Relaxed structures: Fd-3m LuIr2(110) on Fm-3m Al(111)

2 cells of LuIr2(110) on 11 of Al(111), with [001] along [2-31]; the film is strained by +1.5% and −4.9% in the plane and +1.7% along its normal. The learned potential PET-MAD placed the film on the substrate, for up to three pairs of terminations. DFT then relaxed up to 6 Å on each side of the interface, with the rest of the substrate held and the rest of the film rigid, and the same atoms of each slab alone.

The interface (66 Al, 40 Ir and 20 Lu atoms), relaxed in r2SCAN+rVV10:
126
Lattice="-1.4063 7.3076 0 -9.8444 -2.4359 0 0 0 38.4" pbc="T T F"
Al -8.44 -1.633 6.659
Al -9.846 0.803 6.659
Al -7.034 0.803 6.659
Al -4.221 0.803 6.659
Al -1.408 0.803 6.659
Al -8.44 3.239 6.659
Al -5.627 3.239 6.659
Al -2.814 3.239 6.659
Al -7.034 5.675 6.659
Al -4.221 5.675 6.659
Al -1.408 5.675 6.659
Al -9.843 -0.816 8.977
Al -7.03 -0.816 8.977
Al -4.217 -0.816 8.977
Al -8.437 1.62 8.977
Al -5.624 1.62 8.977
Al -2.811 1.62 8.977
Al -9.843 4.056 8.977
Al -7.03 4.056 8.977
Al -4.217 4.056 8.977
Al -1.405 4.056 8.977
Al -2.811 6.492 8.977
Al -8.438 0 11.274
Al -5.625 0 11.274
Al -2.813 0 11.274
Al 0 0 11.274
Al -9.844 2.436 11.274
Al -7.032 2.436 11.274
Al -4.219 2.436 11.274
Al -1.406 2.436 11.274
Al -8.438 4.872 11.274
Al -5.625 4.872 11.274
Al -2.813 4.872 11.274
Al -8.438 -1.624 13.57
Al -9.844 0.812 13.57
Al -7.032 0.812 13.57
Al -4.219 0.812 13.57
Al -1.406 0.812 13.57
Al -8.438 3.248 13.57
Al -5.625 3.248 13.57
Al -2.813 3.248 13.57
Al -7.032 5.684 13.57
Al -4.219 5.684 13.57
Al -1.406 5.684 13.57
Al -4.145 3.933 15.796
Al -1.355 4.059 15.833
Al -9.854 4.273 15.805
Al -2.778 6.438 15.797
Al -4.281 -0.848 15.879
Al -8.365 1.45 15.919
Al -2.805 1.568 15.907
Al -7.138 4.072 15.884
Al -5.637 1.528 15.987
Al -9.907 -0.816 16.099
Al -7.001 -0.848 17.048
Al -9.595 2.791 17.818
Al -5.399 4.641 17.881
Al -2.554 -0.264 18.025
Al -2.63 4.911 18.165
Al -4.367 2.244 18.343
Al -9.194 0.408 18.444
Al -6.905 1.677 18.49
Al -1.796 2.379 18.466
Al -9.389 -2.304 18.75
Al -8.035 4.404 19.032
Al -4.922 -0.766 19.284
Ir -7.389 -0.575 19.607
Ir -0.884 4.381 19.803
Ir -5.919 3.444 19.933
Ir -3.128 0.898 19.998
Ir -2.621 6.387 20.38
Ir -9.975 4.524 21.146
Lu -0.407 1.941 21.247
Lu -8.296 2.167 21.238
Lu -3.255 3.48 21.227
Lu -5.475 0.949 21.446
Ir -7.442 5.152 21.363
Ir -4.944 5.776 21.378
Ir -1.106 5.005 22.529
Ir -7.704 -0.706 22.59
Ir -2.557 0.487 22.597
Ir -5.837 3.685 22.667
Ir -9.247 1.025 23.679
Ir -4.266 2.022 23.794
Lu -5.007 -0.943 23.946
Lu -0.068 0.269 23.919
Ir -1.83 2.737 23.926
Lu -8.496 3.942 23.902
Lu -3.571 5.153 23.947
Ir -6.776 1.49 23.954
Ir -7.707 -0.613 25.213
Ir -2.691 0.61 25.249
Ir -0.95 4.838 25.235
Ir -5.842 3.58 25.265
Lu -5.338 0.886 26.557
Lu -8.177 2.123 26.557
Lu -0.415 2.104 26.557
Lu -3.255 3.341 26.557
Ir -9.921 4.55 26.559
Ir -7.46 5.155 26.554
Ir -4.999 5.768 26.559
Ir -2.538 6.373 26.554
Ir -7.652 -0.628 27.896
Ir -2.729 0.59 27.896
Ir -5.858 3.635 27.897
Ir -0.935 4.853 27.897
Lu -5.018 -0.932 29.137
Lu -0.096 0.286 29.137
Ir -6.754 1.503 29.13
Ir -1.831 2.721 29.13
Lu -8.496 3.939 29.137
Lu -3.574 5.157 29.137
Ir -9.214 0.896 29.254
Ir -4.292 2.114 29.254
Ir -7.583 -0.56 30.637
Ir -2.661 0.658 30.637
Ir -5.925 3.566 30.635
Ir -1.003 4.784 30.635
Ir -9.912 4.545 31.608
Ir -4.99 5.763 31.608
Lu -10.217 -0.452 31.726
Lu -5.295 0.766 31.726
Lu -8.21 2.245 31.725
Lu -3.288 3.463 31.725
Ir -7.453 5.16 31.791
Ir -2.531 6.378 31.791

The strained slab of Fd-3m LuIr2(110) alone (40 Ir and 20 Lu atoms), relaxed in r2SCAN+rVV10:
60
Lattice="-1.4063 7.3076 0 -9.8444 -2.4359 0 0 0 25.6" pbc="T T F"
Ir -7.681 -0.377 6.953
Ir -2.759 0.841 6.953
Ir -10.718 2.192 6.953
Ir -5.796 3.41 6.953
Lu -10.236 -0.387 7.987
Lu -5.313 0.831 7.988
Lu -8.163 2.203 7.987
Lu -3.241 3.421 7.987
Ir -7.441 5.171 7.977
Ir -2.519 6.389 7.977
Ir -9.902 4.562 8.086
Ir -4.98 5.78 8.086
Ir -7.592 -0.673 9.504
Ir -2.67 0.545 9.503
Ir -5.883 3.707 9.504
Ir -0.961 4.926 9.504
Lu -4.994 -0.923 10.712
Lu -0.072 0.295 10.712
Ir -9.199 0.907 10.704
Ir -6.738 1.517 10.736
Ir -4.277 2.125 10.704
Ir -1.816 2.735 10.735
Lu -8.482 3.956 10.712
Lu -3.56 5.174 10.712
Ir -7.631 -0.603 12.135
Ir -2.709 0.615 12.135
Ir -10.768 2.417 12.135
Ir -5.846 3.635 12.135
Lu -10.242 -0.319 13.435
Lu -5.32 0.899 13.435
Lu -8.159 2.135 13.435
Lu -3.237 3.353 13.435
Ir -9.904 4.562 13.437
Ir -7.443 5.168 13.432
Ir -4.981 5.78 13.437
Ir -2.52 6.386 13.432
Ir -7.634 -0.615 14.774
Ir -2.712 0.603 14.774
Ir -10.762 2.43 14.775
Ir -5.84 3.648 14.775
Lu -5 -0.919 16.015
Lu -0.078 0.299 16.015
Ir -6.736 1.516 16.007
Ir -1.814 2.734 16.007
Lu -8.478 3.952 16.015
Lu -3.556 5.17 16.015
Ir -9.196 0.909 16.132
Ir -4.274 2.127 16.132
Ir -7.565 -0.548 17.515
Ir -2.643 0.67 17.515
Ir -5.907 3.579 17.513
Ir -0.985 4.797 17.513
Ir -9.894 4.557 18.486
Ir -4.972 5.775 18.486
Lu -10.199 -0.439 18.604
Lu -5.277 0.779 18.604
Lu -8.192 2.258 18.603
Lu -3.27 3.475 18.603
Ir -7.435 5.173 18.669
Ir -2.513 6.391 18.669

The interface (66 Al, 40 Ir and 20 Lu atoms), relaxed in r2SCAN+rVV10:
126
Lattice="-1.4063 7.3076 0 -9.8444 -2.4359 0 0 0 40.32" pbc="T T F"
Al -8.44 -1.633 7.224
Al -9.846 0.803 7.224
Al -7.034 0.803 7.224
Al -4.221 0.803 7.224
Al -1.408 0.803 7.224
Al -8.44 3.239 7.224
Al -5.627 3.239 7.224
Al -2.814 3.239 7.224
Al -7.034 5.675 7.224
Al -4.221 5.675 7.224
Al -1.408 5.675 7.224
Al -9.843 -0.816 9.543
Al -7.03 -0.816 9.543
Al -4.217 -0.816 9.543
Al -8.437 1.62 9.543
Al -5.624 1.62 9.543
Al -2.811 1.62 9.543
Al -9.843 4.056 9.543
Al -7.03 4.056 9.543
Al -4.217 4.056 9.543
Al -1.405 4.056 9.543
Al -2.811 6.492 9.543
Al -8.438 0 11.839
Al -5.625 0 11.839
Al -2.813 0 11.839
Al 0 0 11.839
Al -9.844 2.436 11.839
Al -7.032 2.436 11.839
Al -4.219 2.436 11.839
Al -1.406 2.436 11.839
Al -8.438 4.872 11.839
Al -5.625 4.872 11.839
Al -2.813 4.872 11.839
Al -8.438 -1.624 14.136
Al -9.844 0.812 14.136
Al -7.032 0.812 14.136
Al -4.219 0.812 14.136
Al -1.406 0.812 14.136
Al -8.438 3.248 14.136
Al -5.625 3.248 14.136
Al -2.813 3.248 14.136
Al -7.032 5.684 14.136
Al -4.219 5.684 14.136
Al -1.406 5.684 14.136
Al -8.391 1.656 16.334
Al -2.813 1.665 16.316
Al -2.761 6.35 16.285
Al -5.628 1.566 16.378
Al -9.872 -0.864 16.478
Al -4.19 4.027 16.459
Al -1.298 4.076 16.464
Al -4.159 -0.833 16.619
Al -9.788 4.122 16.631
Al -7.018 4.128 16.614
Al -7.053 -0.739 17.299
Al -1.907 0.288 18.377
Al -4.426 2.343 18.605
Al -9.268 0.851 18.67
Al -6.926 1.895 18.738
Al -1.953 2.974 18.817
Al -9.243 -1.922 19.007
Al -3.733 5.125 19.005
Al -8.271 4.404 19.197
Al -4.863 -0.664 19.296
Ir -7.434 -0.299 19.837
Al -10.648 2.668 20.019
Ir -3.056 1.198 20.214
Al -5.807 3.858 20.204
Ir -2.493 6.712 20.587
Lu -10.188 -0.255 21.426
Ir -9.863 4.784 21.408
Ir -7.342 5.358 21.389
Ir -4.833 5.983 21.412
Lu -8.129 2.357 21.525
Lu -5.357 1.052 21.618
Lu -3.162 3.618 21.622
Ir -7.555 -0.462 22.737
Ir -10.806 2.707 22.685
Ir -2.457 0.65 22.778
Ir -5.786 3.865 22.828
Ir -9.142 1.15 23.888
Ir -4.181 2.183 23.992
Lu -9.8 -1.968 24.094
Lu -4.902 -0.78 24.118
Ir -1.732 2.906 24.134
Lu -8.405 4.137 24.109
Ir -6.678 1.698 24.154
Lu -3.467 5.361 24.15
Ir -7.567 -0.468 25.355
Ir -2.57 0.751 25.391
Ir -10.685 2.567 25.435
Ir -5.717 3.782 25.446
Ir -7.344 5.335 26.749
Ir -2.422 6.553 26.749
Lu -10.144 -0.152 26.753
Lu -5.221 1.066 26.753
Lu -8.061 2.302 26.753
Lu -3.139 3.52 26.753
Ir -9.806 4.729 26.754
Ir -4.883 5.947 26.754
Ir -7.539 -0.414 28.038
Ir -2.617 0.804 28.038
Ir -10.662 2.583 28.098
Ir -5.74 3.801 28.098
Lu -9.801 -1.968 29.374
Lu -4.879 -0.75 29.374
Ir -6.619 1.686 29.37
Ir -1.697 2.904 29.37
Lu -8.366 4.08 29.394
Lu -3.444 5.298 29.394
Ir -9.085 1.104 29.515
Ir -4.163 2.322 29.515
Ir -7.452 -0.518 30.616
Ir -2.53 0.7 30.616
Ir -10.721 2.557 30.876
Ir -5.799 3.775 30.876
Ir -9.813 4.738 31.869
Ir -4.891 5.956 31.869
Lu -10.114 -0.242 32.118
Lu -5.191 0.975 32.118
Lu -8.092 2.41 32.118
Lu -3.17 3.628 32.118
Ir -7.348 5.378 32.069
Ir -2.426 6.596 32.069
Ir -7.552 -0.106 33.173
Ir -2.63 1.112 33.173

The strained slab of Fd-3m LuIr2(110) alone (40 Ir and 20 Lu atoms), relaxed in r2SCAN+rVV10:
60
Lattice="-1.4063 7.3076 0 -9.8444 -2.4359 0 0 0 25.92" pbc="T T F"
Ir -7.567 -0.124 6.504
Ir -2.645 1.093 6.504
Lu -10.119 -0.279 7.579
Lu -5.196 0.938 7.579
Lu -8.088 2.355 7.67
Lu -3.166 3.573 7.67
Ir -7.353 5.363 7.665
Ir -2.43 6.581 7.664
Ir -9.809 4.739 7.798
Ir -4.886 5.956 7.798
Ir -10.7 2.583 8.888
Ir -5.777 3.801 8.888
Ir -7.488 -0.469 9.053
Ir -2.565 0.749 9.053
Lu -9.808 -1.956 10.316
Lu -4.886 -0.738 10.316
Ir -9.116 1.06 10.292
Ir -6.645 1.68 10.297
Ir -4.194 2.277 10.292
Ir -1.723 2.898 10.297
Lu -8.374 4.121 10.298
Lu -3.451 5.339 10.298
Ir -7.512 -0.48 11.621
Ir -2.59 0.738 11.621
Ir -10.679 2.644 11.582
Ir -5.757 3.862 11.582
Lu -10.145 -0.149 12.974
Lu -5.223 1.069 12.974
Lu -8.062 2.306 12.975
Lu -3.14 3.524 12.975
Ir -9.807 4.733 12.976
Ir -7.345 5.338 12.971
Ir -4.884 5.951 12.976
Ir -2.423 6.556 12.971
Ir -7.54 -0.41 14.26
Ir -2.618 0.808 14.26
Ir -10.664 2.587 14.319
Ir -5.741 3.805 14.319
Lu -9.802 -1.964 15.596
Lu -4.88 -0.746 15.596
Ir -6.62 1.69 15.591
Ir -1.698 2.908 15.591
Lu -8.367 4.084 15.615
Lu -3.445 5.302 15.615
Ir -9.086 1.108 15.736
Ir -4.164 2.326 15.736
Ir -7.453 -0.514 16.838
Ir -2.531 0.704 16.838
Ir -10.722 2.561 17.098
Ir -5.8 3.779 17.098
Ir -9.815 4.742 18.09
Ir -4.892 5.96 18.09
Lu -10.115 -0.239 18.339
Lu -5.192 0.979 18.339
Lu -8.094 2.414 18.34
Lu -3.171 3.632 18.34
Ir -7.349 5.381 18.29
Ir -2.427 6.599 18.29
Ir -7.553 -0.102 19.395
Ir -2.631 1.115 19.395

The interface (66 Al, 40 Ir and 20 Lu atoms), relaxed in r2SCAN+rVV10:
126
Lattice="-1.4063 7.3076 0 -9.8444 -2.4359 0 0 0 40.32" pbc="T T F"
Al -8.44 -1.633 7.331
Al -9.846 0.803 7.331
Al -7.034 0.803 7.331
Al -4.221 0.803 7.331
Al -1.408 0.803 7.331
Al -8.44 3.239 7.331
Al -5.627 3.239 7.331
Al -2.814 3.239 7.331
Al -7.034 5.675 7.331
Al -4.221 5.675 7.331
Al -1.408 5.675 7.331
Al -9.843 -0.816 9.649
Al -7.03 -0.816 9.649
Al -4.217 -0.816 9.649
Al -8.437 1.62 9.649
Al -5.624 1.62 9.649
Al -2.811 1.62 9.649
Al -9.843 4.056 9.649
Al -7.03 4.056 9.649
Al -4.217 4.056 9.649
Al -1.405 4.056 9.649
Al -2.811 6.492 9.649
Al -8.438 0 11.946
Al -5.625 0 11.946
Al -2.813 0 11.946
Al 0 0 11.946
Al -9.844 2.436 11.946
Al -7.032 2.436 11.946
Al -4.219 2.436 11.946
Al -1.406 2.436 11.946
Al -8.438 4.872 11.946
Al -5.625 4.872 11.946
Al -2.813 4.872 11.946
Al -8.438 -1.624 14.242
Al -9.844 0.812 14.242
Al -7.032 0.812 14.242
Al -4.219 0.812 14.242
Al -1.406 0.812 14.242
Al -8.438 3.248 14.242
Al -5.625 3.248 14.242
Al -2.813 3.248 14.242
Al -7.032 5.684 14.242
Al -4.219 5.684 14.242
Al -1.406 5.684 14.242
Al -7.018 4.005 16.443
Al -4.181 -0.819 16.483
Al -2.785 1.64 16.536
Al -4.205 4.031 16.512
Al -9.861 4.053 16.471
Al -1.394 4.096 16.526
Al -2.779 6.583 16.548
Al -9.848 -0.775 16.639
Al -5.568 1.573 16.564
Al -6.993 -0.811 16.715
Al -8.451 1.634 16.893
Al -5.735 4.774 18.647
Al -8.462 4.254 18.692
Al -2.897 5.091 18.671
Al -3.873 0.505 18.833
Al -1.419 2.739 18.887
Al -8.554 -0.592 19.007
Al -6.518 1.681 19.007
Al -0.79 0.076 19.698
Al -9.242 2.048 19.8
Al -5.96 -1.022 19.941
Al -4.193 3.189 19.953
Ir -2.565 1.506 20.647
Ir -7.549 0.563 20.974
Ir -10.025 -0.121 21.249
Ir -5.043 1.074 21.228
Lu -6.823 3.512 21.349
Lu -4.675 6.023 21.289
Lu -1.887 4.631 21.427
Lu -9.648 4.811 21.436
Ir -6.005 -1.006 22.537
Ir -1.069 0.22 22.495
Ir -9.078 1.992 22.528
Ir -4.087 3.16 22.509
Ir -5.746 4.732 23.714
Ir -10.692 3.544 23.806
Lu -8.562 -0.704 23.946
Lu -3.646 0.486 23.888
Lu -6.465 1.694 23.909
Lu -1.55 2.888 23.947
Ir -8.214 4.135 23.959
Ir -3.306 5.353 23.959
Ir -5.896 -1.044 25.19
Ir -1.022 0.197 25.169
Ir -9.115 1.993 25.179
Ir -4.194 3.225 25.193
Ir -9.98 -0.126 26.545
Ir -7.518 0.479 26.54
Ir -5.057 1.092 26.545
Ir -2.596 1.697 26.54
Lu -6.802 3.518 26.543
Lu -1.88 4.736 26.543
Lu -9.642 4.754 26.544
Lu -4.719 5.972 26.544
Ir -5.936 -1.04 27.879
Ir -1.014 0.178 27.879
Ir -9.099 2.003 27.879
Ir -4.177 3.221 27.879
Ir -8.219 4.137 29.15
Ir -3.297 5.355 29.15
Lu -8.569 -0.753 29.214
Lu -3.647 0.465 29.214
Lu -6.47 1.716 29.214
Lu -1.548 2.934 29.214
Ir -10.68 3.528 29.357
Ir -5.758 4.746 29.357
Ir -5.999 -0.961 30.493
Ir -1.077 0.257 30.493
Ir -9.034 1.92 30.491
Ir -4.111 3.138 30.491
Ir -9.974 -0.129 31.764
Ir -5.051 1.089 31.764
Lu -6.786 3.451 31.999
Lu -1.864 4.67 31.999
Lu -9.643 4.823 31.996
Lu -4.721 6.041 31.996
Ir -7.515 0.482 32.177
Ir -2.593 1.7 32.177
Ir -5.888 -1.299 33.06
Ir -0.966 -0.081 33.06
Ir -9.126 2.277 33.06
Ir -4.204 3.495 33.06

The strained slab of Fd-3m LuIr2(110) alone (40 Ir and 20 Lu atoms), relaxed in r2SCAN+rVV10:
60
Lattice="-1.4063 7.3076 0 -9.8444 -2.4359 0 0 0 25.6" pbc="T T F"
Ir -7.508 0.509 6.86
Ir -2.586 1.727 6.86
Lu -6.76 3.406 6.995
Lu -1.838 4.623 6.994
Lu -9.667 4.907 7.003
Lu -4.745 6.124 7.003
Ir -9.967 -0.108 7.087
Ir -5.044 1.11 7.087
Ir -5.995 -1.047 8.107
Ir -1.073 0.17 8.107
Ir -9.028 2.06 8.103
Ir -4.106 3.277 8.103
Ir -10.692 3.532 9.385
Ir -5.77 4.75 9.385
Lu -8.563 -0.702 9.577
Lu -3.641 0.515 9.577
Lu -6.471 1.712 9.573
Lu -1.549 2.93 9.573
Ir -8.234 4.164 9.579
Ir -3.311 5.382 9.579
Ir -5.92 -0.982 10.776
Ir -0.998 0.235 10.776
Ir -9.105 1.993 10.775
Ir -4.183 3.21 10.775
Ir -9.975 -0.103 12.166
Ir -7.513 0.503 12.162
Ir -5.053 1.115 12.166
Ir -2.591 1.721 12.162
Lu -6.797 3.541 12.165
Lu -9.637 4.778 12.165
Lu -1.875 4.759 12.165
Lu -4.715 5.995 12.165
Ir -5.931 -1.017 13.501
Ir -1.009 0.201 13.501
Ir -9.094 2.027 13.501
Ir -4.172 3.245 13.501
Lu -8.564 -0.729 14.836
Lu -3.642 0.488 14.836
Lu -6.465 1.739 14.836
Lu -1.543 2.957 14.836
Ir -8.214 4.16 14.771
Ir -3.292 5.378 14.771
Ir -10.675 3.551 14.978
Ir -5.753 4.769 14.978
Ir -5.995 -0.938 16.115
Ir -1.072 0.28 16.115
Ir -9.029 1.944 16.113
Ir -4.107 3.162 16.113
Ir -9.969 -0.105 17.385
Ir -5.047 1.113 17.385
Lu -6.781 3.475 17.62
Lu -1.859 4.693 17.62
Lu -9.639 4.846 17.617
Lu -4.716 6.064 17.617
Ir -7.511 0.506 17.798
Ir -2.588 1.724 17.798
Ir -5.883 -1.276 18.682
Ir -0.961 -0.058 18.682
Ir -9.121 2.301 18.681
Ir -4.199 3.518 18.681
